Relaxed crystal structures

InAs (Fm-3m), relaxed in PBE:
{"group": "Fm-3m", "cell": {"a": 5.751}, "sites": [["In", "4a", 0, 0, 0], ["As", "4b", 0.5, 0.5, 0.5]]}

InAs (I-4m2), relaxed in PBE:
{"group": "I-4m2", "cell": {"a": 5.527, "c": 3.065}, "sites": [["In", "2a", 0, 0, 0], ["As", "2c", 0, 0.5, 0.25]]}

InAs (P63/mmc), relaxed in PBE:
{"group": "P6_3/mmc", "cell": {"a": 4.023, "c": 6.88}, "sites": [["In", "2a", 0, 0, 0], ["As", "2c", "1/3", "2/3", 0.25]]}

InAs (P4/nmm), relaxed in PBE:
{"group": "P4/nmm", "origin": 1, "cell": {"a": 4.647, "c": 4.658}, "sites": [["In", "2a", 0, 0, 0], ["As", "2c", 0, 0.5, 0.3422]]}

InAs (R3m), relaxed in PBE:
{"group": "R3m", "cell": {"a": 4.092, "c": 100.989}, "sites": [["In", "3a", 0, 0, 0], ["As", "3a", 0, 0, 0.68], ["In", "3a", 0, 0, 0.3655], ["As", "3a", 0, 0, 0.0473], ["In", "3a", 0, 0, 0.7309], ["As", "3a", 0, 0, 0.4137], ["In", "3a", 0, 0, 0.0968], ["As", "3a", 0, 0, 0.78], ["In", "3a", 0, 0, 0.4628], ["As", "3a", 0, 0, 0.1462], ["In", "3a", 0, 0, 0.829], ["As", "3a", 0, 0, 0.512], ["In", "3a", 0, 0, 0.195], ["As", "3a", 0, 0, 0.8779], ["In", "3a", 0, 0, 0.5609], ["As", "3a", 0, 0, 0.2437], ["In", "3a", 0, 0, 0.927], ["As", "3a", 0, 0, 0.6097], ["In", "3a", 0, 0, 0.2941], ["As", "3a", 0, 0, 0.9739]]}

InAs (I-42d), relaxed in PBE:
{"group": "I-42d", "cell": {"a": 7.913, "c": 6.273}, "sites": [["In", "8d", 0.2347, 0.25, 0.125], ["As", "8c", 0, 0, 0.2986]]}

InAs (Pm-3m), relaxed in PBE:
{"group": "Pm-3m", "cell": {"a": 3.578}, "sites": [["In", "1a", 0, 0, 0], ["As", "1b", 0.5, 0.5, 0.5]]}
